Relaxed point defects in Ca4P2O9 (P21)

Each is one defect in a periodic cell, named by the atoms that it adds and removes. Nearby atoms may have rearranged, and its site needn't be the most stable one. Unless it was free, the lattice is the bulk crystal's, which may come from another functional.

Mn in place of one P atom (Ca32MnO72P15, charge +2), loosely relaxed in HSE06:
120
Lattice="6.8549 0 9.4341 7.1427 0 -9.4276 0 11.9442 0" pbc="T T T"
Ca 6.922 3.266 -8.457
O 7.649 6.544 -6.959
O 6.82 9.548 -6.71
P 8.754 5.633 -6.452
Ca 7.166 11.897 -5.999
O 6.444 2.277 -5.888
P 5.132 3.083 -5.843
Ca 8.684 2.735 -5.098
O 8.532 5.106 -5.021
O 9.108 9.893 -4.868
O 5.395 6.695 -4.807
O 8.735 0.604 -4.598
O 4.994 3.821 -4.52
Ca 5.086 8.767 -4.463
O 5.606 11.103 -4.435
Ca 10.656 5.643 -3.931
Ca 3.601 5.719 -3.87
O 7.627 8.192 -3.584
Ca 6.804 5.667 -3.549
Mn 8.963 9.045 -3.539
O 10.259 8.111 -3.325
O 3.232 7.963 -3.138
P 5.412 11.557 -2.98
O 4.126 0.432 -2.894
O 11.075 0.428 -2.868
O 2.773 3.061 -2.787
O 9.774 3.061 -2.806
O 7.372 3.439 -2.747
O 6.515 0.515 -2.451
Ca 1.847 0.42 -2.394
Ca 8.845 0.66 -2.352
Ca 5.134 2.716 -2.369
Ca 12.165 2.734 -2.359
O 2.044 9.997 -2.367
O 8.899 10.084 -2.311
O 1.877 5.353 -2.16
O 8.856 5.371 -2.204
O 12.269 10.232 -2.217
P 1.662 3.822 -2.062
P 8.682 3.839 -2.062
O 5.317 10.286 -2.101
O 5.01 5.112 -2
O 11.998 5.11 -2.025
O 5.881 7.355 -1.458
O 12.854 7.354 -1.509
P 12.343 6.044 -0.86
Ca 3.735 8.669 -0.944
Ca 10.819 8.662 -0.865
P 5.355 6.045 -0.831
Ca 7.117 9.243 -0.777
O 1.634 3.473 -0.573
O 8.699 3.504 -0.569
O 5.165 2.307 -0.152
Ca 5.241 0.138 -0.12
Ca 12.262 0.124 -0.105
O 12.139 2.303 -0.132
O 9.877 0.38 -0.016
O 2.893 0.465 0.004
O 13.415 5.447 0.044
O 4.119 6.377 0.023
O 11.106 6.402 -0.014
O 7.547 11.427 0.017
O 0.592 11.452 -0.035
O 6.433 5.438 0.067
Ca 1.728 6.047 0.066
Ca 8.724 6.065 0.073
O 1.832 8.246 0.127
O 8.868 8.285 0.131
O 12.412 9.554 0.495
O 5.268 9.409 0.654
P 1.673 0.103 0.864
P 8.667 0.074 0.878
Ca 3.281 2.766 0.953
Ca 10.284 2.763 1.025
Ca 6.795 3.262 0.973
O 8.197 1.398 1.525
O 1.161 1.391 1.553
P 12.359 9.83 2.003
O 2.032 11.091 2.01
O 1.731 4.399 2.056
O 8.711 4.424 2.064
P 5.281 9.864 2.113
O 9.002 11.087 2.051
O 5.12 11.4 2.116
O 12.056 11.339 2.159
Ca 1.827 8.712 2.274
O 4.985 4.067 2.362
O 12.012 4.063 2.395
Ca 5.146 6.392 2.411
Ca 12.142 6.421 2.415
Ca 8.873 8.725 2.399
O 7.503 6.576 2.484
O 11.289 8.941 2.635
O 6.601 9.517 2.819
O 4.158 9.198 2.913
P 8.602 5.653 2.991
O 2.888 6.469 2.972
O 9.885 6.476 2.978
O 3.743 2.133 3.263
Ca 7.049 0.015 3.423
O 10.758 2.165 3.362
O 6.279 2.285 3.498
P 4.959 3.065 3.537
Ca 3.434 11.828 3.797
Ca 10.368 11.806 3.919
Ca 8.5 2.767 4.446
O 8.377 5.141 4.424
O 5.247 6.699 4.637
O 9.431 9.634 4.609
O 8.545 0.659 4.843
O 4.755 3.755 4.871
Ca 5.52 8.808 4.959
O 5.435 11.205 4.955
O 7.627 8.272 5.804
P 8.98 8.979 5.911
Ca 6.786 5.9 5.962
P 5.218 11.567 6.432
O 7.216 3.49 6.638
O 6.319 0.49 7.022
Ca 7.093 9.258 8.431

Mn in place of one P atom (Ca32MnO72P15, charge +1, atomic moments summing to 1 μB), loosely relaxed in HSE06:
120
Lattice="6.8549 0 9.4341 7.1427 0 -9.4276 0 11.9442 0" pbc="T T T"
Ca 6.912 3.259 -8.45
O 7.647 6.556 -6.957
O 6.823 9.555 -6.74
P 8.745 5.644 -6.437
Ca 7.174 11.908 -6.003
O 6.433 2.288 -5.918
P 5.109 3.072 -5.864
Ca 8.677 2.763 -5.06
O 8.519 5.139 -5.001
O 9.271 9.809 -4.893
O 5.399 6.674 -4.803
O 8.716 0.659 -4.622
O 4.944 3.786 -4.534
Ca 5.165 8.754 -4.44
O 5.617 11.104 -4.44
Ca 3.617 5.713 -3.868
Ca 10.653 5.704 -3.917
Ca 6.852 5.78 -3.487
O 7.579 8.248 -3.483
Mn 8.999 9.024 -3.521
O 10.267 8.004 -3.237
O 3.233 7.968 -3.139
P 5.4 11.57 -2.993
O 11.096 0.44 -2.863
O 4.118 0.454 -2.942
O 9.758 3.042 -2.77
O 2.768 3.069 -2.78
O 7.358 3.481 -2.751
O 6.498 0.526 -2.45
Ca 1.849 0.415 -2.405
Ca 8.847 0.564 -2.4
Ca 5.14 2.726 -2.374
Ca 12.153 2.744 -2.368
O 2.042 9.997 -2.365
O 8.877 5.365 -2.171
O 9.023 10.074 -2.248
O 12.313 10.256 -2.215
P 1.658 3.83 -2.055
O 1.877 5.361 -2.145
O 5.287 10.31 -2.104
P 8.669 3.836 -2.044
O 5.004 5.108 -1.998
O 12.009 5.12 -2.023
O 5.843 7.354 -1.453
O 12.886 7.353 -1.499
P 12.349 6.053 -0.855
Ca 3.741 8.677 -0.936
Ca 10.764 8.684 -0.921
Ca 7.172 9.235 -0.871
P 5.338 6.039 -0.824
O 1.626 3.476 -0.567
O 8.663 3.502 -0.55
O 5.161 2.3 -0.15
Ca 5.252 0.121 -0.117
Ca 12.249 0.118 -0.117
O 12.135 2.302 -0.14
O 0.587 11.452 -0.051
O 2.895 0.447 -0.019
O 9.875 0.396 -0.007
O 4.101 6.355 0.034
O 11.111 6.411 -0.015
O 7.551 11.421 0.004
O 6.425 5.441 0.067
O 13.411 5.445 0.057
Ca 1.718 6.057 0.084
Ca 8.73 6.069 0.092
O 1.838 8.251 0.138
O 8.852 8.268 0.16
O 12.378 9.562 0.484
O 5.336 9.417 0.613
P 1.673 0.1 0.845
P 8.66 0.074 0.873
Ca 10.268 2.744 1.01
Ca 3.274 2.763 0.953
Ca 6.783 3.266 0.983
O 1.168 1.395 1.521
O 8.17 1.391 1.521
P 12.35 9.832 1.995
O 2.027 11.094 1.995
O 8.998 11.088 2.045
O 1.715 4.404 2.078
O 8.708 4.402 2.085
P 5.316 9.839 2.083
O 5.108 11.371 2.115
O 12.048 11.341 2.155
Ca 1.839 8.72 2.306
O 4.971 4.071 2.362
O 11.982 4.065 2.382
Ca 5.144 6.408 2.419
Ca 12.137 6.425 2.421
Ca 8.867 8.722 2.397
O 7.499 6.556 2.484
O 11.296 8.939 2.65
O 4.204 9.11 2.84
O 6.626 9.524 2.817
P 8.601 5.642 2.997
O 2.884 6.47 2.98
O 9.882 6.466 2.966
O 3.743 2.119 3.242
O 10.749 2.139 3.323
Ca 7.038 0.012 3.419
O 6.272 2.3 3.509
P 4.94 3.066 3.536
Ca 3.394 11.811 3.819
Ca 10.364 11.791 3.912
Ca 8.502 2.768 4.442
O 8.387 5.144 4.436
O 5.276 6.687 4.626
O 9.428 9.643 4.61
O 8.54 0.66 4.831
O 4.705 3.749 4.868
O 5.427 11.204 4.943
Ca 5.454 8.795 4.983
O 7.624 8.28 5.797
P 8.98 8.983 5.908
Ca 6.797 5.923 5.968
P 5.24 11.582 6.421
O 7.213 3.504 6.639
O 6.341 0.521 6.986
Ca 7.089 9.259 8.443

Mn in place of one P atom (Ca32MnO72P15, atomic moments summing to 1.9 μB), loosely relaxed in HSE06:
120
Lattice="6.8549 0 9.4341 7.1427 0 -9.4276 0 11.9442 0" pbc="T T T"
Ca 6.899 3.257 -8.436
O 7.651 6.544 -6.96
O 6.813 9.53 -6.681
P 8.742 5.636 -6.415
Ca 7.19 11.917 -5.996
O 6.41 2.305 -5.892
P 5.06 3.043 -5.883
Ca 8.664 2.791 -5.019
O 8.526 5.179 -4.963
O 9.391 9.766 -4.962
O 5.428 6.648 -4.809
O 8.697 0.696 -4.62
O 4.791 3.727 -4.556
O 5.606 11.131 -4.459
Ca 5.375 8.747 -4.417
Ca 10.661 5.745 -3.882
Ca 3.64 5.751 -3.881
O 7.589 8.265 -3.46
Mn 9.078 9.021 -3.536
Ca 6.925 5.925 -3.427
O 3.242 8.025 -3.222
O 10.373 7.992 -3.175
O 4.111 0.474 -2.957
P 5.393 11.594 -3.009
O 11.112 0.478 -2.943
O 7.341 3.538 -2.753
O 2.728 3.012 -2.726
O 9.733 3.024 -2.726
O 6.491 0.55 -2.466
Ca 1.855 0.442 -2.428
Ca 8.857 0.493 -2.414
Ca 5.137 2.74 -2.377
Ca 12.145 2.75 -2.373
O 2.056 10.024 -2.375
O 9.082 10.092 -2.231
O 1.918 5.36 -2.133
O 8.906 5.365 -2.131
O 5.285 10.33 -2.129
O 12.313 10.339 -2.133
P 1.65 3.838 -2.027
P 8.651 3.842 -2.022
O 4.992 5.106 -2
O 12.004 5.12 -2
O 5.83 7.347 -1.472
O 12.902 7.341 -1.48
Ca 3.746 8.688 -0.973
Ca 7.228 9.24 -0.982
Ca 10.741 8.708 -0.942
P 5.326 6.038 -0.829
P 12.349 6.053 -0.834
O 1.611 3.509 -0.531
O 8.62 3.507 -0.527
Ca 5.257 0.104 -0.111
Ca 12.256 0.104 -0.112
O 5.148 2.291 -0.148
O 12.14 2.29 -0.146
O 0.583 11.442 -0.072
O 2.885 0.449 -0.024
O 9.879 0.438 -0.004
O 4.094 6.359 0.031
O 11.115 6.408 0.01
O 7.565 11.439 -0.031
O 6.416 5.445 0.064
O 13.409 5.438 0.079
Ca 1.719 6.072 0.108
Ca 8.732 6.077 0.116
O 1.854 8.258 0.129
O 8.842 8.256 0.157
O 5.38 9.486 0.525
O 12.395 9.495 0.525
P 1.659 0.095 0.833
P 8.655 0.09 0.857
Ca 3.261 2.743 0.962
Ca 10.258 2.727 0.98
Ca 6.761 3.262 0.993
O 1.137 1.388 1.502
O 8.142 1.388 1.523
P 5.347 9.808 2.022
P 12.356 9.814 2.023
O 2.011 11.096 1.987
O 9.007 11.092 2.014
O 1.688 4.364 2.14
O 8.692 4.353 2.138
O 5.07 11.329 2.136
O 12.08 11.334 2.138
Ca 1.864 8.725 2.331
O 4.958 4.062 2.37
O 11.947 4.052 2.376
Ca 5.143 6.415 2.426
Ca 12.141 6.41 2.425
Ca 8.86 8.721 2.377
O 7.505 6.529 2.471
O 4.279 8.963 2.714
O 11.28 8.974 2.71
O 6.661 9.529 2.753
O 9.885 6.44 2.942
P 8.6 5.625 3.009
O 2.886 6.447 2.957
O 3.739 2.093 3.221
O 10.743 2.075 3.243
Ca 7.036 11.923 3.427
O 6.26 2.302 3.535
P 4.917 3.051 3.54
Ca 3.367 11.798 3.866
Ca 10.351 11.753 3.888
Ca 8.525 2.776 4.419
O 8.395 5.166 4.462
O 5.31 6.65 4.622
O 9.258 9.688 4.565
O 8.547 0.678 4.807
O 4.641 3.726 4.87
Ca 5.32 8.751 5.009
O 5.454 11.145 4.964
O 7.586 8.291 5.876
P 8.943 9.013 5.887
Ca 6.82 5.957 6.002
P 5.255 11.606 6.417
O 7.196 3.552 6.671
O 6.351 0.57 6.949
Ca 7.097 9.246 8.431

Mn in place of one P atom (Ca32MnO72P15, charge -1, atomic moments summing to 2.9 μB), loosely relaxed in HSE06:
120
Lattice="6.8549 0 9.4341 7.1427 0 -9.4276 0 11.9442 0" pbc="T T T"
Ca 6.894 3.255 -8.416
O 7.653 6.548 -6.945
O 6.848 9.552 -6.681
P 8.733 5.63 -6.391
Ca 7.17 0.006 -6.025
O 6.404 2.316 -5.88
P 5.045 3.04 -5.88
Ca 8.654 2.783 -4.963
O 9.892 9.633 -4.99
O 8.508 5.184 -4.938
O 5.412 6.645 -4.798
O 8.671 0.66 -4.616
O 4.748 3.71 -4.554
O 5.599 11.165 -4.486
Ca 5.397 8.764 -4.388
Ca 3.645 5.749 -3.859
Ca 10.659 5.752 -3.841
Mn 9.1 9.015 -3.569
Ca 6.951 6.052 -3.391
O 7.464 8.365 -3.396
O 3.239 8.029 -3.213
O 10.42 7.935 -3.107
O 4.101 0.516 -2.999
O 11.124 0.503 -2.992
P 5.374 11.617 -3.035
O 7.335 3.533 -2.751
O 2.71 3.021 -2.718
O 9.733 3.051 -2.723
O 6.474 0.556 -2.466
Ca 8.856 0.411 -2.402
Ca 1.853 0.452 -2.442
Ca 5.135 2.745 -2.378
Ca 12.143 2.76 -2.369
O 2.068 10.044 -2.38
O 9.062 10.095 -2.195
O 5.23 10.354 -2.17
O 1.909 5.373 -2.116
O 8.881 5.369 -2.1
O 12.301 10.397 -2.085
P 8.636 3.844 -2.012
P 1.632 3.853 -2.022
O 4.984 5.089 -1.99
O 12.009 5.122 -1.974
O 5.78 7.33 -1.419
Ca 7.245 9.236 -1.079
Ca 3.753 8.69 -0.976
Ca 10.701 8.738 -0.968
P 5.299 6.004 -0.801
P 12.362 6.048 -0.805
O 1.592 3.513 -0.527
O 8.609 3.492 -0.52
Ca 5.257 0.093 -0.124
Ca 12.257 0.091 -0.117
O 5.139 2.29 -0.145
O 12.146 2.284 -0.139
O 0.586 11.439 -0.074
O 2.882 0.456 -0.027
O 9.888 0.463 -0.007
O 11.125 6.432 0.02
O 7.569 11.478 -0.032
O 6.403 5.42 0.08
O 13.388 5.406 0.132
Ca 1.685 6.093 0.126
Ca 8.734 6.087 0.13
O 4.063 6.289 0.062
O 1.867 8.274 0.137
O 8.819 8.246 0.162
O 5.422 9.602 0.4
O 12.419 9.481 0.526
P 1.66 0.094 0.832
P 8.666 0.105 0.855
Ca 10.258 2.727 0.976
Ca 3.253 2.751 0.966
Ca 6.756 3.247 1.001
O 1.126 1.385 1.497
O 8.16 1.396 1.543
P 5.393 9.783 1.92
P 12.383 9.805 2.021
O 2.012 11.102 1.989
O 9.037 11.097 1.998
O 5.021 11.272 2.147
O 12.083 11.324 2.129
O 8.675 4.32 2.174
O 1.67 4.353 2.169
O 4.948 4.041 2.369
O 11.932 4.051 2.384
Ca 5.14 6.395 2.431
Ca 12.143 6.417 2.44
Ca 1.934 8.741 2.359
Ca 8.876 8.72 2.36
O 7.498 6.509 2.471
O 4.391 8.786 2.487
O 6.719 9.559 2.635
O 11.316 8.956 2.711
O 9.88 6.426 2.905
P 8.597 5.615 3.015
O 2.884 6.427 2.976
O 3.719 2.083 3.221
O 10.746 2.057 3.227
Ca 7.03 11.888 3.416
O 6.242 2.28 3.534
P 4.901 3.035 3.543
Ca 3.372 11.781 3.897
Ca 10.346 11.752 3.88
Ca 8.504 2.783 4.416
O 8.407 5.187 4.479
O 5.295 6.646 4.615
O 9.272 9.687 4.562
O 8.534 0.682 4.793
O 4.63 3.71 4.871
Ca 4.982 8.761 4.937
O 5.504 11.129 4.985
O 7.587 8.314 5.888
P 8.944 9.022 5.889
Ca 6.823 6.052 6.004
P 5.268 11.624 6.417
O 7.182 3.575 6.668
O 6.355 0.602 6.953
O 5.842 7.307 7.994
Ca 7.1 9.244 8.413

Mn in place of one P atom (Ca32MnO72P15, charge -2, atomic moments summing to 3.8 μB), loosely relaxed in HSE06:
120
Lattice="6.8549 0 9.4341 7.1427 0 -9.4276 0 11.9442 0" pbc="T T T"
Ca 6.892 3.233 -8.4
O 7.66 6.524 -6.95
O 6.821 9.543 -6.68
P 8.739 5.605 -6.389
Ca 7.171 11.919 -6.007
O 6.399 2.303 -5.866
P 5.04 3.025 -5.872
O 9.876 9.567 -5.136
Ca 8.656 2.767 -4.909
O 8.512 5.189 -4.928
O 5.395 6.642 -4.816
O 8.662 0.635 -4.594
O 4.732 3.691 -4.549
O 5.557 11.189 -4.491
Ca 5.385 8.792 -4.436
Ca 3.668 5.738 -3.838
Ca 10.671 5.81 -3.807
O 7.378 8.481 -3.485
Mn 9.164 9.043 -3.526
Ca 6.993 6.21 -3.411
O 3.244 8.021 -3.191
O 11.119 0.512 -2.99
O 4.086 0.554 -2.998
O 10.59 7.96 -3.029
P 5.343 11.631 -3.035
O 2.703 3.019 -2.722
O 9.755 3.093 -2.705
O 7.347 3.494 -2.742
O 6.46 0.547 -2.466
Ca 8.857 0.338 -2.359
Ca 5.144 2.745 -2.375
Ca 12.141 2.772 -2.374
O 2.074 10.055 -2.393
O 5.174 10.377 -2.168
O 1.913 5.369 -2.107
O 8.846 5.387 -2.095
P 1.627 3.851 -2.024
P 8.632 3.857 -2.006
O 5 5.074 -1.989
O 12.032 5.133 -1.966
O 9.14 10.106 -2.005
O 12.348 10.458 -2.045
O 5.795 7.313 -1.419
Ca 7.271 9.243 -1.128
Ca 3.773 8.683 -0.963
Ca 10.68 8.772 -0.945
P 5.304 5.992 -0.803
P 12.402 6.037 -0.785
O 1.577 3.496 -0.534
O 8.614 3.518 -0.507
Ca 5.239 0.086 -0.131
Ca 12.238 0.09 -0.124
O 5.136 2.288 -0.141
O 12.141 2.285 -0.141
O 0.578 11.473 -0.121
O 2.873 0.472 -0.028
O 9.879 0.506 0.028
O 4.055 6.282 0.042
O 11.163 6.461 0.015
O 7.542 11.553 -0.013
O 6.393 5.411 0.101
Ca 1.653 6.118 0.116
Ca 8.745 6.083 0.141
O 1.875 8.283 0.119
O 13.374 5.348 0.178
O 8.786 8.216 0.19
O 5.471 9.626 0.366
O 12.44 9.499 0.507
P 1.641 0.103 0.814
P 8.653 0.139 0.877
Ca 3.243 2.749 0.972
Ca 10.259 2.733 0.982
Ca 6.751 3.245 1.006
O 1.111 1.385 1.494
O 8.165 1.424 1.589
P 5.405 9.761 1.889
P 12.373 9.805 2.001
O 1.973 11.095 1.958
O 9.014 11.104 1.999
O 4.992 11.236 2.143
O 12.073 11.324 2.12
O 1.661 4.316 2.188
O 8.663 4.291 2.201
O 4.931 4.011 2.362
O 11.928 4.037 2.394
Ca 5.141 6.366 2.411
Ca 12.148 6.404 2.431
Ca 1.922 8.725 2.379
O 4.422 8.717 2.392
Ca 8.86 8.711 2.356
O 7.494 6.487 2.484
O 6.719 9.564 2.636
O 11.291 8.95 2.658
O 9.882 6.407 2.854
P 8.602 5.603 3.018
O 2.892 6.391 2.955
O 10.744 2.043 3.224
O 3.712 2.052 3.224
Ca 7 11.887 3.421
O 6.23 2.271 3.545
P 4.882 3.015 3.546
Ca 3.336 11.71 3.895
Ca 10.33 11.752 3.868
Ca 8.492 2.78 4.411
O 8.443 5.197 4.491
O 5.311 6.625 4.586
O 9.316 9.674 4.561
O 8.523 0.675 4.785
O 4.606 3.703 4.865
Ca 4.924 8.752 4.871
O 5.49 11.12 4.992
O 7.604 8.321 5.87
P 8.962 9.02 5.889
Ca 6.834 6.08 6
P 5.274 11.649 6.415
O 7.181 3.588 6.653
O 6.356 0.663 6.9
Ca 8.696 0.458 6.991
O 5.991 7.249 8.049
Ca 7.109 9.257 8.396

Mn in place of one P atom (Ca32MnO72P15, charge -3, atomic moments summing to 4.6 μB), loosely relaxed in HSE06:
120
Lattice="6.8549 0 9.4341 7.1427 0 -9.4276 0 11.9442 0" pbc="T T T"
Ca 6.917 3.22 -8.402
O 7.666 6.582 -6.945
O 6.842 9.537 -6.676
P 8.742 5.649 -6.407
Ca 7.23 11.919 -6.04
O 6.448 2.319 -5.924
P 5.091 3.045 -5.877
O 9.881 9.675 -5.144
Ca 8.74 2.773 -4.976
O 8.507 5.163 -4.97
O 5.374 6.615 -4.863
O 8.677 0.682 -4.63
O 4.846 3.724 -4.548
O 5.634 11.175 -4.492
Ca 5.485 8.731 -4.376
Ca 3.657 5.789 -3.826
Ca 10.653 5.792 -3.775
Mn 8.913 8.936 -3.621
Ca 6.922 5.949 -3.438
O 3.269 8.132 -3.275
O 4.106 0.554 -3.069
O 7.171 8.126 -3.096
P 5.381 11.655 -3.054
O 11.153 0.516 -3.037
O 10.525 7.816 -2.988
O 2.744 3.058 -2.757
O 9.773 3.029 -2.7
O 7.368 3.46 -2.739
O 6.466 0.595 -2.469
Ca 8.872 0.354 -2.393
Ca 1.859 0.508 -2.446
Ca 5.164 2.745 -2.402
Ca 12.17 2.754 -2.382
O 2.035 10.105 -2.42
O 5.203 10.415 -2.176
P 1.624 3.851 -2.084
O 5.052 5.12 -2.057
O 8.872 5.324 -2.106
O 1.893 5.374 -2.135
P 8.66 3.802 -2.002
O 12.081 5.107 -1.96
O 9.043 10.194 -2.038
O 12.319 10.457 -2.017
Ca 10.584 8.849 -1.063
Ca 7.254 9.266 -1.09
Ca 3.691 8.957 -1.018
O 5.149 7.294 -0.865
P 12.418 6.029 -0.784
P 5.117 5.793 -0.669
O 1.51 3.452 -0.614
O 8.641 3.469 -0.504
O 5.167 2.347 -0.165
Ca 12.248 0.084 -0.114
Ca 5.255 0.158 -0.086
O 2.89 0.442 -0.111
O 12.164 2.279 -0.143
O 0.58 11.475 -0.105
O 9.901 0.528 0.045
O 6.407 5.367 0.048
O 11.169 6.475 -0.022
Ca 1.613 6.116 0.084
Ca 8.753 6.122 0.076
O 1.911 8.278 0.105
O 7.532 11.639 0.058
O 13.351 5.341 0.223
O 3.905 5.387 0.19
O 8.776 8.238 0.187
O 5.415 9.761 0.352
O 12.419 9.474 0.533
P 1.679 0.128 0.782
P 8.683 0.182 0.913
Ca 3.334 3.045 0.911
Ca 10.295 2.744 0.993
Ca 6.805 3.25 0.996
O 1.167 1.414 1.456
O 8.246 1.47 1.658
P 5.41 9.803 1.879
O 2.023 11.123 1.926
P 12.381 9.809 2.023
O 9.059 11.126 2.012
O 1.661 4.392 2.123
O 12.107 11.335 2.127
O 8.666 4.285 2.206
O 5.017 11.267 2.211
Ca 8.884 8.731 2.332
O 5.086 4.029 2.433
O 11.936 4.05 2.383
Ca 5.152 6.386 2.438
Ca 12.155 6.419 2.389
O 4.443 8.737 2.372
Ca 1.987 8.775 2.39
O 7.485 6.484 2.464
O 6.758 9.57 2.54
O 9.882 6.429 2.739
O 11.295 8.994 2.722
P 8.616 5.622 2.979
O 2.899 6.429 2.98
O 3.703 2.126 3.162
O 10.784 2.066 3.261
Ca 7.059 11.807 3.467
O 6.215 2.178 3.612
P 4.916 2.999 3.568
Ca 3.371 11.743 3.907
Ca 10.368 11.765 3.888
Ca 8.471 2.787 4.362
O 8.499 5.254 4.467
O 9.158 9.747 4.52
O 5.296 6.633 4.584
O 8.56 0.705 4.794
O 4.61 3.67 4.89
Ca 4.733 8.739 4.936
O 5.542 11.06 5.023
O 7.606 8.304 5.918
P 8.922 9.066 5.856
Ca 6.822 6.098 5.975
P 5.292 11.629 6.42
O 7.213 3.575 6.536
O 6.375 0.632 6.923
O 6.073 7.206 8.064
Ca 7.09 9.247 8.408

Mn in place of one P atom (Ca32MnO72P15, charge -4, atomic moments summing to 4.2 μB), relaxed in HSE06:
120
Lattice="6.8549 0 9.4341 7.1427 0 -9.4276 0 11.9442 0" pbc="T T T"
Ca 6.917 3.202 -8.4
O 7.661 6.495 -7.012
O 6.8 9.541 -6.837
P 8.74 5.601 -6.423
Ca 7.24 11.864 -6.013
O 6.429 2.318 -5.908
P 5.074 3.043 -5.878
O 10.046 9.706 -5.057
Ca 8.754 2.775 -5.04
O 8.513 5.15 -4.974
O 5.445 6.66 -4.866
O 8.699 0.7 -4.665
O 4.806 3.74 -4.56
Ca 5.928 8.76 -4.51
O 5.598 11.167 -4.493
Ca 3.657 5.901 -3.895
Ca 10.636 5.835 -3.809
Mn 8.884 8.921 -3.693
Ca 6.951 5.934 -3.416
O 3.106 8.1 -3.235
O 4.101 0.565 -3.063
P 5.377 11.666 -3.056
O 11.181 0.537 -3.043
O 10.567 7.811 -2.965
O 7.249 8.038 -2.874
O 9.743 2.949 -2.695
O 2.722 3.033 -2.75
O 7.348 3.474 -2.739
O 6.473 0.626 -2.521
Ca 8.881 0.36 -2.441
Ca 1.862 0.527 -2.447
Ca 5.145 2.762 -2.415
Ca 12.16 2.769 -2.387
O 1.97 10.132 -2.408
P 1.614 3.849 -2.081
O 5.015 5.151 -2.089
O 8.92 5.279 -2.128
O 1.89 5.369 -2.141
O 5.218 10.457 -2.138
O 12.345 10.465 -2.058
P 8.656 3.769 -2.011
O 12.064 5.12 -1.969
O 9.051 10.216 -2.041
Ca 10.558 8.876 -1.087
Ca 7.286 9.322 -1.054
Ca 3.657 8.976 -1.034
P 12.398 6.01 -0.767
O 5.027 7.272 -0.778
P 5.059 5.768 -0.676
O 1.499 3.444 -0.612
O 8.621 3.456 -0.51
O 5.161 2.338 -0.174
O 12.153 2.296 -0.151
Ca 5.236 0.144 -0.097
Ca 12.22 0.101 -0.141
O 2.876 0.386 -0.113
O 9.886 0.559 0.038
O 6.375 5.357 0.013
Ca 8.697 6.148 0.013
O 11.149 6.423 0.019
O 0.546 11.473 -0.046
Ca 1.607 6.14 0.09
O 1.892 8.293 0.129
O 7.512 11.675 0.069
O 3.868 5.284 0.17
O 13.345 5.3 0.209
O 8.791 8.251 0.215
O 5.4 9.76 0.351
O 12.284 9.574 0.46
P 1.676 0.111 0.809
P 8.676 0.211 0.911
Ca 3.322 3.032 0.908
Ca 10.292 2.771 0.989
Ca 6.797 3.257 0.981
O 1.207 1.423 1.465
O 8.247 1.495 1.667
P 5.402 9.802 1.878
P 12.308 9.862 1.96
O 2.026 11.121 1.963
O 9.049 11.146 2.003
O 12.078 11.389 2.121
O 1.66 4.3 2.165
O 8.713 4.331 2.171
O 5.022 11.272 2.205
Ca 8.885 8.733 2.35
O 11.932 4.046 2.379
O 5.114 4.052 2.436
Ca 5.16 6.417 2.428
Ca 12.157 6.41 2.397
O 7.524 6.512 2.42
O 4.447 8.734 2.38
Ca 1.984 8.775 2.53
O 6.759 9.575 2.524
O 11.25 9.051 2.696
O 2.9 6.371 2.921
O 9.903 6.447 2.918
P 8.618 5.635 2.993
O 3.74 2.132 3.139
O 10.767 2.065 3.257
Ca 7.078 11.813 3.443
O 6.238 2.207 3.624
P 4.935 3.018 3.565
Ca 10.36 11.73 3.894
Ca 3.412 11.755 3.914
Ca 8.495 2.786 4.357
O 8.41 5.224 4.459
O 9.056 9.752 4.532
O 5.311 6.634 4.568
O 8.565 0.708 4.792
O 4.595 3.677 4.886
Ca 4.83 8.764 5.034
O 5.601 11.122 5.01
O 7.464 8.375 5.943
P 8.818 9.082 5.875
Ca 6.798 6.098 6.001
P 5.324 11.657 6.41
O 7.197 3.58 6.545
O 6.389 0.662 6.956
O 6.051 7.207 8.122
Ca 7.062 9.26 8.464
